Relaxed structures: C2/m Sr2Ru3O10(100) on P63/mmc Mg(0001)

1 cell of Sr2Ru3O10(100) on 4 of Mg(0001), with [010] along [1-100]; the film is strained by −1.6% and −3.9% in the plane and +2.2% along its normal. The learned potential PET-MAD placed the film on the substrate, for up to three pairs of terminations. DFT then relaxed up to 6 Å on each side of the interface, with the rest of the substrate held and the rest of the film rigid, and the same atoms of each slab alone.

The interface (20 Mg, 30 O, 9 Ru and 6 Sr atoms), relaxed in r2SCAN+rVV10:
65
Lattice="0 5.4417 0 -6.2835 0 0 0 0 40.96" pbc="T T F"
Mg -4.713 0.907 6.748
Mg -1.571 0.907 6.748
Mg -3.142 3.628 6.748
Mg 0 3.628 6.748
Mg -6.282 1.813 9.364
Mg -3.14 1.813 9.364
Mg -4.711 4.534 9.364
Mg -1.57 4.534 9.364
Mg -4.713 0.907 11.961
Mg -1.571 0.907 11.961
Mg -3.142 3.628 11.961
Mg 0 3.628 11.961
Mg -4.675 4.588 14.35
Mg -3.079 1.751 14.611
Mg -0.013 1.733 14.651
Mg -1.544 4.457 14.83
Mg -4.751 3.03 16.72
Mg -1.034 1.293 17.734
O -4.404 3.57 18.486
Mg -2.582 4.017 18.883
O -1.1 5.235 18.91
O -1.455 2.507 19.215
Mg -6.108 3.829 19.383
Sr -4.026 1.276 19.733
O -3.03 4.775 20.71
O -5.586 2.61 21.005
O -5.535 5.239 20.966
Ru -1.157 5.22 21.279
Ru -1.298 2.507 21.387
O -3.197 2.282 21.713
Ru -4.353 3.87 21.751
O -0.902 1.124 22.637
O -1.222 3.911 22.749
O -4.371 4.157 23.503
Sr -4.795 1.267 23.569
O -2.801 1.337 25.131
Sr -2.416 4.048 25.084
O -6.132 1.337 25.502
O -6.176 4.068 25.763
O -4.168 2.727 26.855
O -4.167 5.402 26.856
Ru -6.047 0.1 26.992
Ru -2.915 1.343 26.996
Ru -6.064 2.582 26.992
O -1.659 2.723 27.124
O -1.66 5.401 27.13
O -5.94 4.061 28.221
O -5.979 1.348 28.483
O -3.035 1.349 28.858
Sr -3.413 4.081 28.9
Sr -1.148 1.365 30.52
O -1.431 4.085 30.594
O -4.987 4.081 30.958
O -5.012 1.363 31.269
O -2.93 0.055 32.105
O -2.931 2.672 32.101
Ru -1.681 4.085 32.411
Ru -4.804 2.86 32.455
Ru -4.805 5.305 32.455
O -0.421 0.017 32.707
O -0.42 2.712 32.707
O -4.614 1.364 33.718
O -4.601 4.087 33.907
Sr -2.115 1.367 34.077
O -2.125 4.085 34.164

The strained slab of C2/m Sr2Ru3O10(100) alone (30 O, 9 Ru and 6 Sr atoms), relaxed in r2SCAN+rVV10:
45
Lattice="0 5.4417 0 -6.2835 0 0 0 0 28" pbc="T T F"
O -3.805 4.198 6.832
Sr -3.778 1.478 6.922
O -1.27 4.195 7.087
O -1.273 1.473 7.277
O -5.464 0.162 8.335
O -5.467 2.8 8.335
Ru -1.094 2.967 8.535
Ru -1.094 5.417 8.535
Ru -4.222 4.199 8.598
O -2.967 0.193 8.863
O -2.964 2.768 8.863
O -0.891 1.474 9.741
O -0.92 4.195 10.025
O -4.397 4.199 10.429
Sr -4.729 1.48 10.471
O -2.831 1.494 12.135
Sr -2.446 4.204 12.088
O -6.162 1.493 12.506
O -6.206 4.224 12.767
O -4.197 0.117 13.86
O -4.198 2.884 13.859
Ru -6.077 0.257 13.996
Ru -2.945 1.5 14
Ru -6.094 2.739 13.996
O -1.69 0.116 14.134
O -1.689 2.88 14.128
O -5.97 4.217 15.225
O -6.009 1.504 15.487
O -3.065 1.506 15.862
Sr -3.443 4.238 15.904
Sr -1.178 1.521 17.524
O -1.461 4.242 17.598
O -5.017 4.238 17.962
O -5.042 1.52 18.273
O -2.96 0.211 19.109
O -2.961 2.829 19.105
Ru -1.711 4.242 19.415
Ru -4.835 0.02 19.459
Ru -4.834 3.016 19.459
O -0.451 0.173 19.711
O -0.45 2.869 19.711
O -4.644 1.521 20.722
O -4.631 4.244 20.911
Sr -2.145 1.524 21.081
O -2.155 4.241 21.168
